Relaxed structures from a DFT study of In on P's site at the P core of the perfect 60° dislocation in InP (F-43m)

They can include metastable forms and reference structures, such as a clean host or a free molecule. Learned potentials proposed many of the starting structures, and made any amorphous part.

Carriers that the clean core traps (288 In and 288 P atoms, charge -1, net moment 1 μB), relaxed in r2SCAN:
576
Lattice="19.6787 -20.5315 -0.9592 23.5939 20.5315 0.4259 0 0 16.707" pbc="T T T"
P 23.935 -3.847 -0.062
In 19.052 -2.976 -0.067
In 26.347 -2.982 -0.058
P 16.712 -3.884 0.041
P 21.712 -7.257 0.125
P 29.091 -7.187 0.136
In 24.118 -6.406 0.091
P 31.581 -3.564 0.08
P 21.518 -17.53 0.211
In 23.974 -16.656 0.204
P 24.138 -14.089 0.225
In 26.584 -13.255 0.229
P 26.643 -10.669 0.192
In 21.777 -9.817 0.201
In 29.078 -9.799 0.216
In 16.907 -6.422 0.209
In 31.519 -6.214 0.189
P 11.421 -0.633 0.239
In 16.801 -16.684 0.271
P 16.947 -14.129 0.34
In 19.341 -13.243 0.265
P 19.378 -10.686 0.263
In 14.621 -9.853 0.401
P 14.551 -7.322 0.412
In 34.213 -2.879 0.397
P 12.243 -10.718 0.539
In 12.063 -3.086 0.456
In 9.826 -6.618 0.645
P 42.154 -0.467 0.577
In 37.488 0.425 0.594
P 35.027 -0.413 0.664
P 7.41 -7.33 0.771
P 9.803 -4.129 0.803
P 38 2.951 0.77
In 5.356 -2.931 0.933
In 35.852 7.295 0.895
In 33.439 4.057 0.952
P 33.436 6.568 1.014
P 6.042 -0.446 1.142
In 1.327 0.468 1.104
P 31.074 3.216 1.133
In 31.015 10.684 1.114
In 8.572 0.386 1.164
P 9.214 2.9 1.194
In 28.654 7.365 1.202
P 28.613 9.889 1.223
In 11.796 3.608 1.278
P 11.773 6.255 1.255
P 26.308 6.421 1.315
In 14.188 7.211 1.32
P 14.207 9.826 1.256
P 21.485 9.811 1.345
In 16.644 10.672 1.324
In 23.883 10.692 1.314
P 23.949 13.25 1.348
P 16.726 13.254 1.323
In 26.342 14.157 1.304
P 16.856 2.954 1.444
In 26.453 3.873 1.372
P 19.114 6.387 1.384
In 21.519 7.249 1.375
In 19.171 14.093 1.365
P 19.404 16.654 1.428
P 26.543 16.706 1.396
In 21.86 17.548 1.436
P 14.921 -0.558 1.466
P 24.106 2.96 1.477
In 19.264 3.822 1.475
In 17.262 0.402 1.631
P 22.157 -0.464 1.721
P 29.312 -0.421 1.703
In 24.523 0.425 1.709
In 31.455 0.817 1.852
P 20.282 -3.851 2.042
In 22.665 -2.989 2.001
P 27.68 -3.801 2.067
In 15.501 -3.007 2.111
In 30.124 -2.882 2.105
P 25.374 -7.244 2.191
In 20.487 -6.402 2.207
In 27.797 -6.376 2.208
P 17.936 -17.569 2.349
In 20.353 -16.66 2.305
P 20.522 -14.101 2.347
In 22.939 -13.232 2.314
P 22.991 -10.666 2.291
P 30.277 -10.722 2.317
In 25.413 -9.817 2.273
P 18.109 -7.279 2.297
P 32.73 -7.16 2.301
In 15.797 -13.243 2.439
In 18.186 -9.826 2.356
In 35.203 -6.386 2.448
P 15.805 -10.703 2.477
In 13.361 -6.483 2.514
P 13.222 -3.962 2.523
P 35.396 -3.812 2.493
In 11.048 -9.914 2.644
In 37.911 -2.992 2.56
P 11.015 -7.405 2.716
P 38.59 -0.49 2.677
In 41.031 0.431 2.671
In 34.025 0.654 2.798
In 6.284 -6.44 2.878
In 8.775 -3.175 2.92
In 36.932 3.903 2.873
P 6.373 -3.905 3.003
P 34.542 3.144 3.017
P 37.007 6.435 2.967
In 32.251 7.371 3.119
P 2.454 -0.425 3.19
In 4.921 0.465 3.226
In 29.918 4.061 3.229
P 32.217 9.886 3.186
P 9.525 -0.733 3.284
P 5.48 2.996 3.251
In 7.99 3.798 3.278
P 8.105 6.383 3.282
P 29.855 6.574 3.279
In 10.569 7.189 3.331
In 13.004 10.75 3.329
In 27.441 10.734 3.323
In 13.558 0.256 3.429
P 13.138 2.84 3.389
P 15.45 6.369 3.425
In 25.114 7.278 3.407
P 17.861 9.808 3.419
P 25.066 9.83 3.396
In 20.281 10.665 3.433
P 27.478 13.271 3.38
In 22.778 14.114 3.444
P 27.646 3.009 3.466
In 15.553 3.781 3.501
P 22.733 6.394 3.467
In 17.874 7.233 3.463
P 20.363 13.231 3.451
P 23.009 16.671 3.517
In 25.429 17.594 3.496
P 20.515 2.966 3.582
In 22.897 3.839 3.553
P 18.54 -0.459 3.762
P 25.754 -0.467 3.831
In 20.914 0.422 3.775
In 28.083 0.492 3.753
P 23.934 -3.847 4.115
In 19.052 -2.976 4.11
In 26.347 -2.983 4.119
P 16.712 -3.883 4.217
P 21.712 -7.257 4.302
P 29.091 -7.187 4.313
In 24.118 -6.406 4.268
P 31.583 -3.563 4.257
P 21.518 -17.53 4.388
In 16.801 -16.684 4.447
In 23.974 -16.656 4.381
P 24.138 -14.089 4.402
In 26.584 -13.255 4.406
In 19.341 -13.243 4.441
P 19.378 -10.686 4.44
P 26.643 -10.669 4.369
In 21.777 -9.817 4.378
In 29.079 -9.798 4.392
In 16.907 -6.422 4.386
In 31.519 -6.214 4.365
P 11.422 -0.632 4.415
P 16.948 -14.129 4.517
In 14.621 -9.853 4.577
P 14.551 -7.322 4.588
In 12.063 -3.086 4.633
In 34.216 -2.879 4.574
P 12.243 -10.717 4.716
In 9.826 -6.618 4.822
P 42.153 -0.466 4.754
P 35.033 -0.414 4.84
In 37.491 0.425 4.771
P 7.41 -7.33 4.948
P 38.001 2.951 4.947
P 9.803 -4.129 4.98
In 5.356 -2.931 5.11
In 33.44 4.059 5.128
In 35.852 7.296 5.071
P 33.436 6.569 5.19
P 6.044 -0.446 5.319
In 8.575 0.385 5.341
In 1.326 0.468 5.281
P 31.073 3.221 5.308
In 31.015 10.684 5.291
P 9.214 2.9 5.371
P 11.773 6.255 5.432
In 28.655 7.364 5.38
P 14.207 9.826 5.433
P 28.613 9.888 5.4
In 11.796 3.608 5.455
In 26.453 3.873 5.548
P 26.309 6.421 5.492
In 14.188 7.211 5.497
P 21.485 9.811 5.521
In 16.644 10.672 5.501
In 23.883 10.692 5.49
P 23.949 13.25 5.525
P 16.725 13.255 5.5
In 19.171 14.093 5.542
In 26.342 14.157 5.48
P 14.921 -0.558 5.643
P 16.855 2.954 5.621
P 19.114 6.387 5.561
In 21.519 7.249 5.552
P 19.404 16.654 5.604
P 26.543 16.706 5.573
In 21.86 17.548 5.613
P 24.107 2.96 5.653
In 19.263 3.822 5.652
In 17.261 0.402 5.808
P 22.158 -0.464 5.898
P 29.311 -0.421 5.878
In 24.524 0.425 5.887
In 31.457 0.816 6.001
P 20.282 -3.851 6.219
P 27.68 -3.801 6.244
In 22.665 -2.989 6.178
In 15.501 -3.007 6.287
In 30.124 -2.882 6.28
In 25.413 -9.817 6.45
P 25.374 -7.244 6.368
In 20.487 -6.402 6.384
In 27.797 -6.376 6.384
P 17.936 -17.569 6.526
In 20.353 -16.66 6.482
P 20.522 -14.101 6.524
In 22.939 -13.232 6.49
P 22.991 -10.666 6.468
P 30.277 -10.722 6.494
In 18.186 -9.827 6.533
P 18.109 -7.279 6.474
P 32.73 -7.16 6.478
In 15.797 -13.243 6.616
In 35.202 -6.386 6.625
P 15.805 -10.703 6.654
In 13.361 -6.483 6.69
P 13.222 -3.962 6.699
P 35.396 -3.812 6.671
In 37.911 -2.992 6.737
In 11.048 -9.914 6.821
In 41.03 0.431 6.848
P 11.015 -7.405 6.892
P 38.589 -0.49 6.856
In 34.019 0.653 6.968
In 36.931 3.903 7.05
In 6.284 -6.44 7.055
In 8.775 -3.175 7.097
P 37.007 6.435 7.144
P 6.373 -3.905 7.18
P 34.541 3.142 7.193
In 32.251 7.371 7.296
P 2.454 -0.425 7.366
In 4.921 0.465 7.402
P 5.48 2.996 7.428
In 29.918 4.058 7.408
P 32.217 9.886 7.363
P 9.525 -0.733 7.462
In 7.99 3.798 7.455
P 8.105 6.383 7.459
P 29.856 6.571 7.457
In 10.569 7.189 7.507
In 13.004 10.75 7.506
In 27.441 10.734 7.499
In 13.557 0.256 7.606
P 13.137 2.84 7.565
P 27.645 3.01 7.643
P 15.45 6.369 7.602
P 22.733 6.394 7.643
In 17.874 7.232 7.64
In 25.113 7.278 7.584
P 17.861 9.808 7.595
P 25.066 9.83 7.573
In 20.281 10.665 7.61
P 20.363 13.231 7.628
P 27.478 13.271 7.557
In 22.778 14.114 7.621
In 15.553 3.781 7.677
In 22.897 3.839 7.729
P 23.009 16.67 7.694
In 25.429 17.594 7.672
P 20.515 2.966 7.759
P 18.54 -0.459 7.939
In 28.086 0.494 7.93
P 25.757 -0.466 8.008
In 20.913 0.422 7.951
P 23.935 -3.846 8.291
In 19.052 -2.976 8.287
In 26.347 -2.982 8.296
In 24.118 -6.406 8.444
P 16.712 -3.884 8.394
P 31.581 -3.564 8.434
P 26.643 -10.669 8.545
P 21.712 -7.256 8.478
P 29.091 -7.187 8.49
In 31.519 -6.214 8.542
P 21.518 -17.53 8.565
In 16.8 -16.684 8.624
In 23.974 -16.656 8.558
P 24.138 -14.089 8.578
In 26.584 -13.255 8.583
In 19.341 -13.243 8.618
P 19.378 -10.686 8.617
In 21.777 -9.816 8.555
In 29.078 -9.799 8.569
In 16.907 -6.422 8.563
P 11.421 -0.633 8.593
P 16.947 -14.129 8.694
In 14.621 -9.853 8.754
P 14.551 -7.322 8.765
In 12.063 -3.086 8.81
In 34.212 -2.879 8.751
P 12.243 -10.718 8.893
P 42.154 -0.467 8.931
In 37.486 0.426 8.948
In 9.826 -6.618 8.999
P 35.024 -0.412 9.016
P 7.41 -7.33 9.125
P 38 2.951 9.124
P 9.803 -4.129 9.157
In 35.852 7.295 9.248
In 5.356 -2.931 9.287
In 33.44 4.057 9.305
P 33.436 6.567 9.367
P 6.043 -0.446 9.496
In 8.573 0.386 9.518
In 1.327 0.468 9.458
P 9.214 2.9 9.548
P 31.075 3.215 9.487
In 31.015 10.684 9.468
In 11.796 3.608 9.631
P 11.773 6.255 9.609
In 28.654 7.364 9.556
P 14.207 9.826 9.61
P 28.613 9.888 9.576
In 26.453 3.873 9.726
P 19.114 6.387 9.738
P 26.308 6.421 9.669
In 14.188 7.211 9.674
In 21.519 7.249 9.729
P 21.485 9.811 9.698
In 16.644 10.672 9.678
In 23.883 10.692 9.667
P 23.949 13.25 9.702
P 16.726 13.255 9.677
In 19.171 14.093 9.718
In 26.342 14.157 9.657
P 26.543 16.706 9.75
P 14.921 -0.558 9.82
P 16.856 2.954 9.797
P 24.106 2.96 9.83
In 19.264 3.822 9.828
P 19.404 16.654 9.781
In 21.86 17.548 9.789
In 17.262 0.402 9.984
P 22.158 -0.464 10.074
P 29.313 -0.421 10.057
In 24.524 0.425 10.063
In 31.453 0.821 10.223
P 20.282 -3.851 10.395
P 27.68 -3.801 10.42
In 22.665 -2.989 10.354
P 25.374 -7.243 10.545
In 15.501 -3.007 10.464
In 30.124 -2.882 10.459
P 22.991 -10.666 10.644
In 25.413 -9.817 10.627
In 20.487 -6.402 10.561
In 27.797 -6.376 10.561
P 17.936 -17.569 10.703
In 20.353 -16.66 10.659
P 20.522 -14.101 10.701
In 22.939 -13.232 10.667
P 30.277 -10.722 10.671
In 18.186 -9.826 10.709
P 18.109 -7.279 10.651
P 32.73 -7.16 10.655
In 15.797 -13.243 10.793
P 15.805 -10.703 10.831
In 35.203 -6.386 10.802
P 35.396 -3.812 10.847
In 13.361 -6.483 10.867
P 13.222 -3.962 10.876
In 37.911 -2.992 10.913
In 11.048 -9.914 10.998
P 38.589 -0.49 11.03
In 41.03 0.431 11.024
P 11.015 -7.405 11.069
In 6.284 -6.44 11.232
In 34.029 0.655 11.152
In 36.933 3.904 11.227
In 8.775 -3.175 11.274
P 37.007 6.436 11.321
P 6.373 -3.905 11.356
P 34.543 3.145 11.371
P 2.454 -0.425 11.543
In 32.251 7.37 11.472
P 32.217 9.886 11.54
P 9.525 -0.733 11.638
In 4.921 0.465 11.579
P 5.48 2.996 11.604
In 7.99 3.798 11.632
In 29.918 4.06 11.583
P 8.105 6.383 11.636
P 29.856 6.573 11.633
P 13.137 2.84 11.742
In 10.569 7.189 11.684
P 25.065 9.83 11.75
In 13.004 10.75 11.683
In 27.441 10.734 11.676
P 27.478 13.271 11.733
In 13.557 0.256 11.783
P 27.646 3.009 11.819
P 15.45 6.369 11.779
P 22.733 6.394 11.82
In 17.874 7.232 11.816
In 25.113 7.278 11.76
P 17.861 9.808 11.772
In 20.281 10.665 11.787
P 20.363 13.231 11.805
In 22.778 14.114 11.798
In 25.429 17.594 11.849
P 20.515 2.966 11.936
In 15.553 3.781 11.854
In 22.897 3.839 11.906
P 23.009 16.67 11.871
P 18.54 -0.459 12.115
In 20.914 0.422 12.128
In 28.083 0.493 12.107
P 25.754 -0.467 12.184
P 23.935 -3.846 12.468
In 19.052 -2.976 12.464
In 26.347 -2.983 12.473
In 24.118 -6.406 12.621
P 16.712 -3.884 12.571
P 31.582 -3.563 12.611
P 21.517 -17.53 12.741
In 23.974 -16.656 12.735
P 26.643 -10.669 12.722
In 21.777 -9.817 12.731
In 29.079 -9.798 12.746
P 21.712 -7.257 12.655
P 29.091 -7.187 12.667
In 16.907 -6.422 12.739
In 31.519 -6.214 12.719
In 16.801 -16.684 12.801
P 24.138 -14.089 12.755
In 26.584 -13.255 12.76
In 19.341 -13.243 12.795
P 19.378 -10.686 12.793
P 11.421 -0.632 12.769
P 16.948 -14.129 12.87
In 14.621 -9.853 12.931
P 14.551 -7.322 12.942
In 34.215 -2.879 12.927
In 12.063 -3.086 12.986
P 12.243 -10.718 13.07
P 42.153 -0.466 13.107
In 37.492 0.425 13.125
In 9.826 -6.618 13.176
P 35.032 -0.414 13.196
P 7.41 -7.33 13.302
P 9.803 -4.129 13.334
P 38.001 2.951 13.301
In 35.852 7.295 13.425
In 5.356 -2.931 13.464
In 33.439 4.058 13.483
P 33.436 6.569 13.544
In 1.326 0.468 13.634
In 31.015 10.684 13.645
P 6.043 -0.446 13.673
In 8.574 0.385 13.695
P 9.214 2.9 13.725
P 31.073 3.217 13.662
In 28.654 7.364 13.733
In 11.796 3.608 13.808
P 11.773 6.255 13.786
P 26.308 6.421 13.846
P 14.207 9.826 13.786
P 28.613 9.888 13.753
In 23.883 10.692 13.844
In 26.342 14.157 13.834
In 26.453 3.873 13.902
P 19.114 6.387 13.914
In 14.188 7.211 13.851
In 21.518 7.249 13.905
P 21.484 9.811 13.875
In 16.644 10.673 13.854
P 23.949 13.25 13.878
P 16.725 13.255 13.853
In 19.171 14.093 13.895
P 26.543 16.706 13.926
P 14.921 -0.558 13.997
P 16.855 2.954 13.974
P 24.107 2.96 14.007
In 19.263 3.822 14.005
P 19.404 16.654 13.958
In 21.859 17.548 13.966
P 29.311 -0.422 14.233
In 17.261 0.402 14.161
In 24.524 0.425 14.24
P 22.158 -0.464 14.251
In 31.456 0.816 14.373
In 22.665 -2.989 14.531
P 20.282 -3.851 14.572
P 27.68 -3.801 14.597
In 15.501 -3.007 14.641
In 30.124 -2.882 14.635
P 25.374 -7.244 14.721
In 20.487 -6.402 14.737
In 27.797 -6.376 14.738
In 20.353 -16.66 14.835
In 22.939 -13.232 14.844
P 22.991 -10.666 14.821
P 30.277 -10.722 14.847
In 25.413 -9.817 14.803
P 18.109 -7.279 14.828
P 32.73 -7.16 14.832
P 17.936 -17.569 14.88
P 20.522 -14.101 14.877
In 18.186 -9.827 14.886
In 15.797 -13.243 14.97
P 15.805 -10.703 15.007
In 13.361 -6.483 15.044
In 35.202 -6.386 14.979
P 35.396 -3.812 15.025
P 13.222 -3.962 15.053
In 37.911 -2.992 15.09
In 11.048 -9.914 15.175
P 11.015 -7.405 15.246
P 38.59 -0.491 15.209
In 41.031 0.431 15.202
In 34.023 0.654 15.325
In 6.284 -6.44 15.408
In 36.932 3.903 15.404
P 6.373 -3.905 15.533
In 8.775 -3.175 15.451
P 34.542 3.143 15.547
P 37.007 6.435 15.498
In 32.251 7.371 15.65
P 2.454 -0.425 15.72
P 32.217 9.886 15.717
P 9.526 -0.733 15.815
In 4.92 0.465 15.755
P 5.48 2.996 15.781
In 7.99 3.798 15.808
In 29.918 4.059 15.761
P 8.105 6.384 15.812
P 29.856 6.572 15.81
P 13.137 2.84 15.919
In 10.569 7.189 15.861
In 25.113 7.278 15.937
P 17.861 9.808 15.949
P 25.066 9.83 15.926
In 13.004 10.75 15.859
In 27.441 10.734 15.853
P 27.478 13.271 15.91
In 13.557 0.256 15.96
P 27.646 3.009 15.996
In 15.553 3.781 16.031
P 15.45 6.369 15.956
P 22.733 6.394 15.997
In 17.874 7.232 15.993
In 20.281 10.665 15.964
P 20.363 13.231 15.981
In 22.778 14.114 15.974
P 23.009 16.671 16.047
In 25.429 17.594 16.026
P 20.515 2.966 16.112
In 22.897 3.839 16.083
P 18.54 -0.459 16.292
In 20.913 0.422 16.305
In 28.084 0.493 16.284
P 25.755 -0.467 16.362
